Relaxed structures from a DFT study of Ni on Al's site at the 1/2⟨110⟩ edge dislocation in Al (Fm-3m)

They can include metastable forms and reference structures, such as a clean host or a free molecule. Learned potentials proposed many of the starting structures, and made any amorphous part.

The defect in the dipole's cell (Al743Ni), relaxed in PBEsol with the first 498 atoms held:
744
Lattice="44.2214 0 0 0.0733 27.8419 2.4589 0 0 9.8355" pbc="T T T"
Al 5.705 1.381 0.748
Al 17.616 1.38 0.744
Al 8.663 1.494 0.717
Al 11.652 1.538 0.703
Al 14.649 1.497 0.713
Al 41.128 0.952 0.814
Al 44.054 1.094 0.795
Al 2.763 1.239 0.775
Al 20.571 1.227 0.774
Al 29.549 7.71 0.784
Al 32.38 7.662 0.786
Al 35.214 7.672 0.785
Al 38.047 7.735 0.78
Al 26.724 7.805 0.781
Al 40.875 7.838 0.775
Al 23.913 7.932 0.781
Al 43.688 7.966 0.775
Al 2.254 8.104 0.787
Al 21.132 8.079 0.795
Al 18.395 8.247 0.841
Al 4.997 8.258 0.827
Al 7.69 8.405 0.917
Al 15.707 8.394 0.939
Al 10.361 8.413 1.019
Al 13.035 8.398 1.031
Al 7.086 3.719 1.524
Al 16.238 3.718 1.517
Al 10.112 3.793 1.476
Al 13.195 3.79 1.47
Al 39.597 3.172 1.621
Al 42.499 3.298 1.605
Al 1.188 3.435 1.587
Al 22.164 3.411 1.589
Al 4.118 3.578 1.564
Al 19.221 3.568 1.561
Al 30.992 10.008 1.591
Al 33.796 9.988 1.591
Al 36.602 10.023 1.591
Al 28.193 10.083 1.593
Al 39.405 10.11 1.591
Al 25.406 10.202 1.598
Al 42.198 10.234 1.595
Al 0.751 10.38 1.605
Al 22.637 10.352 1.61
Al 3.505 10.539 1.625
Al 19.889 10.521 1.634
Al 41.995 17.297 1.618
Al 0.529 17.454 1.637
Al 3.306 17.599 1.646
Al 20.097 17.596 1.641
Al 6.101 17.719 1.649
Al 17.312 17.719 1.646
Al 8.904 17.8 1.65
Al 11.71 17.828 1.65
Al 14.514 17.8 1.649
Al 6.241 10.697 1.658
Al 17.155 10.689 1.668
Al 8.977 10.79 1.696
Al 11.7 10.8 1.716
Al 14.421 10.78 1.704
Al 11.655 6.036 2.095
Al 8.524 6.027 2.199
Al 14.783 6.018 2.173
Al 5.454 5.922 2.335
Al 17.883 5.912 2.322
Al 35.23 5.352 2.439
Al 38.097 5.42 2.431
Al 26.625 5.492 2.425
Al 40.967 5.527 2.42
Al 23.745 5.62 2.411
Al 43.842 5.652 2.407
Al 2.512 5.784 2.388
Al 20.845 5.761 2.386
Al 37.968 12.394 2.403
Al 40.745 12.508 2.413
Al 24.095 12.63 2.425
Al 43.51 12.657 2.426
Al 2.047 12.819 2.445
Al 21.346 12.799 2.448
Al 1.468 26.739 2.443
Al 4.394 26.88 2.424
Al 19.069 26.879 2.423
Al 7.321 27.003 2.404
Al 16.133 27.007 2.401
Al 4.802 12.976 2.467
Al 18.598 12.964 2.473
Al 7.563 13.094 2.491
Al 10.326 13.146 2.512
Al 13.083 13.143 2.515
Al 15.841 13.085 2.497
Al 43.249 19.729 2.456
Al 1.818 19.867 2.466
Al 4.633 19.992 2.464
Al 18.784 19.995 2.46
Al 7.463 20.091 2.46
Al 10.297 20.148 2.455
Al 13.13 20.15 2.454
Al 15.961 20.096 2.456
Al 42.76 26.595 2.463
Al 1.297 1.166 3.244
Al 4.233 1.311 3.221
Al 19.095 1.305 3.219
Al 7.181 1.444 3.191
Al 16.135 1.446 3.186
Al 10.153 1.526 3.166
Al 13.155 1.528 3.164
Al 30.964 7.679 3.245
Al 33.797 7.66 3.245
Al 36.631 7.697 3.241
Al 28.135 7.753 3.241
Al 39.463 7.782 3.236
Al 25.316 7.866 3.239
Al 42.284 7.9 3.233
Al 0.865 8.034 3.237
Al 22.517 8.003 3.244
Al 42.077 14.936 3.246
Al 42.591 1.023 3.263
Al 3.632 8.179 3.261
Al 19.757 8.16 3.271
Al 6.349 8.34 3.325
Al 17.047 8.333 3.343
Al 0.611 15.098 3.266
Al 20.027 15.244 3.281
Al 3.373 15.255 3.282
Al 6.145 15.385 3.292
Al 17.263 15.379 3.293
Al 8.927 15.467 3.3
Al 11.709 15.494 3.305
Al 14.488 15.464 3.302
Al 0.233 22.114 3.297
Al 3.112 22.243 3.283
Al 5.983 22.359 3.272
Al 8.851 22.444 3.263
Al 14.583 22.448 3.261
Al 17.453 22.364 3.269
Al 11.717 22.477 3.258
Al 9.027 8.428 3.433
Al 11.697 8.394 3.499
Al 14.37 8.41 3.452
Al 11.652 3.796 3.923
Al 2.65 3.506 4.036
Al 20.697 3.488 4.035
Al 17.735 3.647 4
Al 5.596 3.651 4.005
Al 8.59 3.769 3.958
Al 14.726 3.768 3.95
Al 32.394 9.991 4.05
Al 35.199 9.999 4.049
Al 38.005 10.061 4.05
Al 38.147 3.118 4.088
Al 41.047 3.233 4.072
Al 23.627 3.337 4.059
Al 43.952 3.366 4.055
Al 29.592 10.04 4.051
Al 26.798 10.138 4.054
Al 40.803 10.168 4.051
Al 24.019 10.274 4.062
Al 43.587 10.305 4.057
Al 21.261 10.434 4.079
Al 2.13 10.458 4.072
Al 4.874 10.62 4.099
Al 18.521 10.609 4.109
Al 15.787 10.747 4.146
Al 7.609 10.757 4.136
Al 43.371 17.377 4.088
Al 1.915 17.529 4.102
Al 4.702 17.663 4.107
Al 18.706 17.662 4.103
Al 7.502 17.765 4.108
Al 10.307 17.821 4.109
Al 13.113 17.821 4.108
Al 15.914 17.766 4.107
Al 42.873 24.327 4.119
Al 1.567 24.467 4.101
Al 4.472 24.598 4.084
Al 18.979 24.6 4.082
Al 7.372 24.71 4.068
Al 16.072 24.715 4.065
Al 10.271 24.779 4.057
Al 13.17 24.782 4.056
Al 10.341 10.801 4.169
Al 13.059 10.794 4.173
Al 10.096 6.039 4.586
Al 13.213 6.032 4.57
Al 6.968 5.985 4.738
Al 16.353 5.978 4.715
Al 19.376 5.836 4.822
Al 3.973 5.853 4.828
Al 11.724 27.094 4.846
Al 33.797 5.339 4.899
Al 28.062 5.438 4.89
Al 36.663 5.38 4.894
Al 39.532 5.47 4.885
Al 25.187 5.554 4.878
Al 42.403 5.588 4.873
Al 1.063 5.718 4.858
Al 22.299 5.689 4.859
Al 39.358 12.445 4.867
Al 42.129 12.58 4.878
Al 0.669 12.738 4.894
Al 22.72 12.714 4.894
Al 3.424 12.899 4.914
Al 19.973 12.884 4.919
Al 6.181 13.042 4.938
Al 17.221 13.032 4.944
Al 0.419 19.799 4.922
Al 3.223 19.931 4.925
Al 6.047 20.046 4.921
Al 17.374 20.05 4.917
Al 8.88 20.126 4.916
Al 14.546 20.129 4.914
Al 11.713 20.156 4.913
Al 41.292 26.522 4.933
Al 44.226 26.667 4.911
Al 2.931 26.811 4.892
Al 5.857 26.946 4.872
Al 17.601 26.947 4.871
Al 8.787 27.05 4.854
Al 14.664 27.054 4.852
Al 8.945 13.128 4.961
Al 14.462 13.121 4.967
Al 11.705 13.151 4.976
Al 8.663 1.494 5.635
Al 11.652 1.538 5.621
Al 14.649 1.497 5.631
Al 41.128 0.952 5.732
Al 44.054 1.094 5.713
Al 2.763 1.239 5.692
Al 20.571 1.227 5.692
Al 5.705 1.381 5.666
Al 17.616 1.38 5.662
Al 29.549 7.71 5.702
Al 32.38 7.662 5.704
Al 35.214 7.672 5.702
Al 38.047 7.735 5.698
Al 26.724 7.805 5.698
Al 40.875 7.838 5.693
Al 23.913 7.932 5.698
Al 43.688 7.966 5.693
Al 2.254 8.104 5.704
Al 21.132 8.079 5.712
Al 4.997 8.258 5.745
Al 40.7 14.858 5.694
Al 43.454 15.017 5.716
Al 1.99 15.178 5.734
Al 21.405 15.164 5.73
Al 4.758 15.325 5.746
Al 18.647 15.317 5.747
Al 1.674 22.179 5.749
Al 4.548 22.304 5.736
Al 18.89 22.308 5.734
Al 7.418 22.407 5.726
Al 16.018 22.412 5.723
Al 10.284 22.468 5.719
Al 13.15 22.47 5.718
Al 18.395 8.247 5.759
Al 7.69 8.405 5.835
Al 7.536 15.433 5.756
Al 15.876 15.428 5.757
Al 10.318 15.488 5.762
Al 13.099 15.486 5.763
Al 43.008 22.048 5.767
Al 10.361 8.413 5.937
Al 13.035 8.397 5.948
Al 15.707 8.394 5.856
Al 7.086 3.719 6.442
Al 16.238 3.718 6.435
Al 10.112 3.792 6.393
Al 13.195 3.789 6.388
Al 39.597 3.172 6.539
Al 42.499 3.298 6.522
Al 1.188 3.435 6.505
Al 22.164 3.411 6.507
Al 4.118 3.578 6.481
Al 19.221 3.568 6.479
Al 30.992 10.008 6.509
Al 33.796 9.988 6.508
Al 36.602 10.023 6.508
Al 28.193 10.083 6.511
Al 39.405 10.11 6.509
Al 25.406 10.202 6.516
Al 42.198 10.234 6.512
Al 0.751 10.38 6.522
Al 22.637 10.352 6.528
Al 3.505 10.539 6.543
Al 41.995 17.297 6.536
Al 5.922 24.658 6.534
Al 17.525 24.662 6.532
Al 8.822 24.752 6.52
Al 11.72 24.79 6.514
Al 14.621 24.756 6.518
Al 19.889 10.521 6.552
Al 6.241 10.697 6.576
Al 17.155 10.689 6.586
Al 8.977 10.79 6.614
Al 11.7 10.8 6.634
Al 14.421 10.78 6.622
Al 0.529 17.454 6.555
Al 3.306 17.599 6.564
Al 20.097 17.596 6.559
Al 6.101 17.719 6.567
Al 17.312 17.719 6.564
Al 8.904 17.8 6.567
Al 11.71 17.828 6.567
Al 14.514 17.8 6.566
Al 0.112 24.398 6.568
Al 3.02 24.534 6.551
Al 11.655 6.036 7.013
Al 8.525 6.027 7.116
Al 14.782 6.018 7.09
Al 17.883 5.912 7.24
Al 38.097 5.42 7.349
Al 26.625 5.492 7.343
Al 40.967 5.527 7.338
Al 23.745 5.62 7.328
Al 43.842 5.652 7.325
Al 2.512 5.784 7.306
Al 20.845 5.761 7.304
Al 5.454 5.922 7.253
Al 37.968 12.394 7.321
Al 40.745 12.508 7.331
Al 24.095 12.63 7.343
Al 43.51 12.657 7.344
Al 4.394 26.88 7.342
Al 19.069 26.879 7.341
Al 7.321 27.003 7.321
Al 16.133 27.007 7.319
Al 10.255 27.081 7.307
Al 13.195 27.084 7.307
Al 35.23 5.352 7.356
Al 2.047 12.819 7.362
Al 21.346 12.799 7.365
Al 4.802 12.976 7.385
Al 18.598 12.964 7.391
Al 7.563 13.094 7.408
Al 10.326 13.146 7.43
Al 13.083 13.143 7.433
Al 15.841 13.085 7.415
Al 43.249 19.729 7.374
Al 1.818 19.867 7.383
Al 4.633 19.992 7.382
Al 18.784 19.995 7.377
Al 7.463 20.091 7.377
Al 10.297 20.148 7.373
Al 13.13 20.15 7.372
Al 15.961 20.096 7.374
Al 42.76 26.595 7.38
Al 1.468 26.739 7.361
Al 4.233 1.311 8.139
Al 19.095 1.305 8.136
Al 7.181 1.444 8.108
Al 16.135 1.446 8.104
Al 10.153 1.526 8.083
Al 13.154 1.528 8.081
Al 42.591 1.023 8.18
Al 1.297 1.166 8.161
Al 30.964 7.68 8.162
Al 33.797 7.66 8.162
Al 36.631 7.697 8.159
Al 28.135 7.753 8.158
Al 39.463 7.782 8.153
Al 25.316 7.866 8.156
Al 42.284 7.9 8.15
Al 0.865 8.034 8.155
Al 22.518 8.003 8.161
Al 3.632 8.179 8.178
Al 19.757 8.159 8.188
Al 6.349 8.34 8.242
Al 42.077 14.936 8.164
Al 0.611 15.098 8.184
Al 20.027 15.244 8.198
Al 3.373 15.255 8.199
Al 6.145 15.385 8.21
Al 17.263 15.379 8.211
Al 8.927 15.467 8.218
Al 11.709 15.494 8.223
Al 14.488 15.464 8.22
Al 0.233 22.114 8.215
Al 3.112 22.243 8.201
Al 5.983 22.359 8.19
Al 8.851 22.444 8.18
Al 14.583 22.448 8.178
Al 17.453 22.364 8.187
Al 11.717 22.477 8.176
Al 17.047 8.334 8.26
Al 9.026 8.428 8.35
Al 11.697 8.394 8.416
Al 14.37 8.41 8.369
Al 11.652 3.796 8.841
Al 17.735 3.647 8.917
Al 5.597 3.651 8.922
Al 8.59 3.769 8.875
Al 14.726 3.768 8.867
Al 38.147 3.118 9.005
Al 41.047 3.233 8.989
Al 23.627 3.337 8.976
Al 43.952 3.366 8.972
Al 2.649 3.506 8.953
Al 20.697 3.488 8.953
Al 29.592 10.04 8.968
Al 32.394 9.991 8.967
Al 35.199 9.999 8.967
Al 26.798 10.138 8.971
Al 38.005 10.061 8.967
Al 40.803 10.168 8.969
Al 24.019 10.274 8.979
Al 43.587 10.305 8.975
Al 21.261 10.434 8.996
Al 2.13 10.458 8.99
Al 4.874 10.62 9.017
Al 18.522 10.609 9.026
Al 43.371 17.377 9.005
Al 1.915 17.529 9.019
Al 4.702 17.663 9.024
Al 18.706 17.662 9.021
Al 7.502 17.765 9.025
Al 10.307 17.821 9.026
Al 13.113 17.821 9.025
Al 15.914 17.766 9.024
Al 42.874 24.327 9.037
Al 1.567 24.467 9.018
Al 4.472 24.598 9.001
Al 18.979 24.6 8.999
Al 7.372 24.71 8.985
Al 16.072 24.715 8.983
Al 10.271 24.779 8.975
Al 13.17 24.782 8.974
Al 15.787 10.747 9.063
Al 7.609 10.757 9.053
Al 10.341 10.801 9.086
Al 13.059 10.794 9.09
Al 10.095 6.039 9.503
Al 13.213 6.032 9.488
Al 16.352 5.978 9.631
Al 19.376 5.836 9.739
Al 3.973 5.853 9.745
Al 6.968 5.985 9.654
Al 33.797 5.339 9.816
Al 28.062 5.438 9.807
Al 36.663 5.38 9.811
Al 39.532 5.47 9.802
Al 25.187 5.554 9.795
Al 42.403 5.588 9.79
Al 1.063 5.718 9.775
Al 22.299 5.689 9.777
Al 39.358 12.445 9.784
Al 42.129 12.58 9.795
Al 0.669 12.738 9.811
Al 22.72 12.714 9.812
Al 3.424 12.899 9.832
Al 19.973 12.884 9.837
Al 0.419 19.799 9.839
Al 3.223 19.932 9.842
Al 6.047 20.046 9.838
Al 17.374 20.05 9.834
Al 8.88 20.126 9.833
Al 14.546 20.129 9.831
Al 11.713 20.156 9.83
Al 44.226 26.667 9.828
Al 2.931 26.811 9.81
Al 5.857 26.946 9.79
Al 17.601 26.948 9.788
Al 8.787 27.05 9.771
Al 11.724 27.094 9.764
Al 14.664 27.054 9.77
Al 6.181 13.042 9.855
Al 17.221 13.032 9.861
Al 8.945 13.128 9.878
Al 14.462 13.122 9.884
Al 11.705 13.151 9.893
Al 41.292 26.522 9.85
Al 40.7 14.858 10.611
Al 43.454 15.017 10.633
Al 21.405 15.164 10.648
Al 7.418 22.407 10.643
Al 16.018 22.412 10.64
Al 10.284 22.468 10.636
Al 13.15 22.47 10.635
Al 1.99 15.178 10.651
Al 4.758 15.325 10.664
Al 18.647 15.317 10.664
Al 7.536 15.433 10.673
Al 15.876 15.428 10.674
Al 10.318 15.488 10.68
Al 13.099 15.486 10.681
Al 43.008 22.048 10.684
Al 1.674 22.179 10.666
Al 4.548 22.304 10.654
Al 18.89 22.308 10.651
Al 17.525 24.662 11.449
Al 8.822 24.751 11.437
Al 11.72 24.79 11.431
Al 14.621 24.756 11.435
Al 0.112 24.398 11.485
Al 3.02 24.534 11.468
Al 5.922 24.658 11.452
Al 10.255 27.081 12.225
Al 13.195 27.084 12.224
Al 32.323 0.688 0.846
Al 35.243 0.704 0.842
Al 29.404 0.766 0.821
Al 38.198 0.829 0.838
Al 26.456 0.917 0.806
Al 23.515 1.07 0.791
Al 33.801 17.006 1.534
Al 31.074 17.076 1.543
Al 30.901 3.036 1.634
Al 33.795 3.008 1.642
Al 28.001 3.132 1.617
Al 36.689 3.064 1.635
Al 25.087 3.267 1.606
Al 36.527 17.021 1.562
Al 39.26 17.134 1.594
Al 28.362 17.155 1.571
Al 25.619 17.281 1.594
Al 22.868 17.445 1.621
Al 32.498 19.386 2.245
Al 29.831 19.568 2.24
Al 35.155 19.365 2.289
Al 32.365 5.333 2.44
Al 29.499 5.388 2.434
Al 32.402 12.331 2.394
Al 35.184 12.332 2.398
Al 29.626 12.381 2.4
Al 26.855 12.488 2.409
Al 37.811 19.418 2.366
Al 27.105 19.544 2.38
Al 40.504 19.577 2.43
Al 24.374 19.721 2.429
Al 22.001 26.731 2.438
Al 21.594 19.865 2.452
Al 30.889 26.212 2.497
Al 33.827 26.189 2.504
Al 36.874 26.336 2.534
Al 27.899 26.41 2.474
Al 39.819 26.454 2.491
Al 24.945 26.571 2.455
Al 22.043 1.148 3.241
Al 31.038 14.701 3.192
Al 33.794 14.665 3.19
Al 36.557 14.69 3.207
Al 28.284 14.782 3.212
Al 39.321 14.787 3.226
Al 25.533 14.921 3.233
Al 30.859 0.729 3.3
Al 33.792 0.698 3.317
Al 27.926 0.847 3.268
Al 36.724 0.766 3.3
Al 39.664 0.888 3.284
Al 24.984 0.995 3.254
Al 22.783 15.082 3.259
Al 26.141 21.957 3.301
Al 41.556 21.98 3.327
Al 23.212 22.109 3.288
Al 20.327 22.243 3.277
Al 38.594 21.843 3.41
Al 29.292 21.889 3.372
Al 32.374 21.731 3.613
Al 35.501 21.759 3.621
Al 32.442 17.022 3.997
Al 35.163 17.002 4.01
Al 29.717 17.087 4.007
Al 37.896 17.064 4.038
Al 26.989 17.205 4.044
Al 32.349 3.012 4.104
Al 35.244 3.032 4.101
Al 29.45 3.08 4.087
Al 26.545 3.199 4.07
Al 40.627 17.216 4.066
Al 24.246 17.364 4.067
Al 21.486 17.522 4.09
Al 27.798 24.137 4.111
Al 24.823 24.304 4.095
Al 21.887 24.46 4.092
Al 30.858 24.014 4.239
Al 33.879 23.985 4.214
Al 36.971 24.055 4.222
Al 39.935 24.185 4.151
Al 31.135 19.408 4.702
Al 33.81 19.401 4.718
Al 36.475 19.372 4.784
Al 28.476 19.518 4.766
Al 30.933 5.352 4.898
Al 33.793 12.323 4.856
Al 28.241 12.43 4.863
Al 31.013 12.352 4.856
Al 36.576 12.356 4.861
Al 25.475 12.556 4.875
Al 39.149 19.495 4.864
Al 25.753 19.642 4.869
Al 41.871 19.655 4.906
Al 22.99 19.793 4.902
Al 20.191 19.93 4.914
Al 29.392 26.336 4.943
Al 26.421 26.489 4.914
Al 23.471 26.649 4.902
Al 20.535 26.805 4.89
Al 32.381 26.247 4.998
Al 35.363 26.272 4.99
Al 38.348 26.39 4.973
Al 29.387 0.785 5.75
Al 26.449 0.924 5.722
Al 23.512 1.074 5.709
Al 29.661 14.74 5.661
Al 32.416 14.674 5.652
Al 35.171 14.674 5.66
Al 37.939 14.732 5.676
Al 26.905 14.84 5.681
Al 24.157 15 5.705
Al 21.76 22.176 5.737
Al 32.321 0.686 5.778
Al 35.258 0.721 5.774
Al 38.194 0.822 5.75
Al 27.6 21.895 5.774
Al 40.085 21.913 5.818
Al 24.658 22.036 5.753
Al 30.775 21.779 6.029
Al 37.059 21.793 5.959
Al 33.861 21.772 6.113
Al 27.997 3.138 6.539
Al 25.086 3.268 6.524
Al 31.085 17.048 6.466
Al 33.792 17.031 6.461
Al 36.524 17.026 6.482
Al 28.345 17.128 6.487
Al 39.259 17.135 6.512
Al 25.613 17.283 6.512
Al 22.865 17.445 6.538
Al 20.43 24.532 6.547
Al 30.901 3.035 6.558
Al 33.795 3.01 6.563
Al 36.692 3.067 6.554
Al 29.244 24.065 6.606
Al 38.455 24.117 6.641
Al 26.266 24.239 6.557
Al 41.408 24.258 6.593
Al 23.341 24.387 6.552
Al 35.41 24.002 6.681
Al 32.329 23.982 6.774
Al 29.789 19.399 7.205
Al 35.118 19.394 7.189
Al 32.442 19.501 7.19
Al 32.402 12.332 7.315
Al 35.183 12.335 7.318
Al 29.627 12.387 7.318
Al 26.857 12.49 7.328
Al 37.796 19.42 7.285
Al 27.112 19.566 7.299
Al 40.498 19.579 7.348
Al 32.365 5.336 7.359
Al 29.5 5.389 7.355
Al 24.377 19.721 7.35
Al 21.591 19.862 7.367
Al 30.855 26.285 7.431
Al 36.851 26.32 7.439
Al 27.885 26.426 7.38
Al 39.821 26.455 7.409
Al 24.935 26.58 7.365
Al 22.001 26.729 7.356
Al 33.868 26.239 7.478
Al 31.037 14.706 8.117
Al 33.788 14.678 8.112
Al 36.554 14.696 8.125
Al 28.286 14.789 8.132
Al 39.32 14.788 8.144
Al 30.86 0.703 8.219
Al 33.778 0.68 8.227
Al 27.921 0.85 8.197
Al 36.73 0.77 8.224
Al 39.663 0.887 8.2
Al 24.98 0.998 8.178
Al 22.041 1.151 8.161
Al 25.53 14.917 8.152
Al 22.782 15.082 8.176
Al 26.13 21.972 8.234
Al 41.557 21.98 8.244
Al 23.202 22.104 8.197
Al 20.327 22.243 8.196
Al 29.071 21.805 8.3
Al 38.595 21.844 8.329
Al 35.512 21.763 8.483
Al 32.231 21.838 8.763
Al 35.152 17.02 8.923
Al 29.721 17.107 8.947
Al 32.429 17.069 8.921
Al 32.347 3.015 9.018
Al 35.239 3.026 9.019
Al 29.454 3.077 9.006
Al 26.543 3.199 8.99
Al 37.891 17.068 8.956
Al 26.978 17.196 8.957
Al 40.625 17.215 8.984
Al 24.24 17.363 8.986
Al 21.483 17.519 9.009
Al 27.698 24.176 9.024
Al 24.79 24.317 9.015
Al 21.885 24.459 9.01
Al 30.61 23.986 9.086
Al 36.963 24.056 9.116
Al 39.938 24.185 9.073
Al 33.934 23.972 9.215
Al 33.786 19.443 9.621
Al 36.46 19.375 9.695
Al 28.448 19.482 9.723
Al 31.102 19.574 9.684
Al 30.933 5.354 9.817
Al 31.013 12.35 9.774
Al 33.791 12.327 9.772
Al 28.241 12.43 9.781
Al 36.576 12.355 9.778
Al 25.476 12.559 9.793
Al 39.144 19.494 9.779
Al 25.748 19.648 9.785
Al 41.868 19.655 9.823
Al 22.984 19.789 9.817
Al 20.192 19.931 9.834
Al 26.4 26.508 9.838
Al 23.468 26.655 9.822
Al 20.535 26.805 9.808
Al 32.329 26.163 9.911
Al 29.351 26.338 9.872
Al 35.376 26.275 9.928
Al 38.345 26.388 9.883
Al 29.66 14.74 10.58
Al 32.412 14.683 10.565
Al 35.174 14.67 10.572
Al 37.94 14.73 10.592
Al 26.909 14.85 10.602
Al 24.156 14.996 10.622
Ni 30.142 21.857 10.555
Al 27.611 21.887 10.733
Al 40.088 21.911 10.735
Al 24.64 22.038 10.665
Al 21.763 22.176 10.658
Al 37.069 21.787 10.863
Al 34.027 21.75 11.058
Al 32.057 23.659 11.453
Al 29.239 24.041 11.506
Al 26.286 24.227 11.481
Al 41.409 24.258 11.511
Al 23.342 24.39 11.477
Al 20.432 24.532 11.464
Al 35.486 24.021 11.638
Al 38.451 24.114 11.553
